Relaxed crystal structures

YNbO4 (C2/c), relaxed in PBE:
{"group": "C2/c", "cell": {"a": 7.149, "b": 11.098, "c": 5.132, "beta": 132.07}, "sites": [["Y", "4e", 0, 0.1279, 0.25], ["Nb", "4e", 0, 0.6093, 0.25], ["O", "8f", 0.16, 0.2905, 0.66], ["O", "8f", 0.2494, 0.4666, 0.1985]]}

TiNbO4 (Cmmm), relaxed in PBE:
{"group": "Cmmm", "cell": {"a": 6.821, "b": 6.68, "c": 2.989}, "sites": [["Ti", "2c", 0.5, 0, 0.5], ["Nb", "2a", 0, 0, 0], ["O", "4h", 0.2041, 0, 0.5], ["O", "4i", 0, 0.3037, 0]]}

NbBO4 (I41/a), relaxed in PBE:
{"group": "I4_1/a", "origin": 2, "cell": {"a": 4.409, "c": 10.309}, "sites": [["B", "4a", 0, 0.25, 0.125], ["Nb", "4b", 0, 0.25, 0.625], ["O", "16f", 0.1567, -0.0029, 0.1966]]}

BeNb2O4 (Pmc21), relaxed in PBE:
{"group": "Pmc2_1", "cell": {"a": 2.907, "b": 5.085, "c": 10.208}, "sites": [["Nb", "2a", 0, 0.0248, 0.25], ["Nb", "2b", 0.5, 0.5275, 0.235], ["O", "2a", 0, 0.3838, 0.3683], ["O", "2b", 0.5, 0.8181, 0.3874], ["O", "2a", 0, 0.3516, 0.1097], ["O", "2b", 0.5, 0.8674, 0.1279], ["Be", "2a", 0, 0.6586, 0.4564]]}
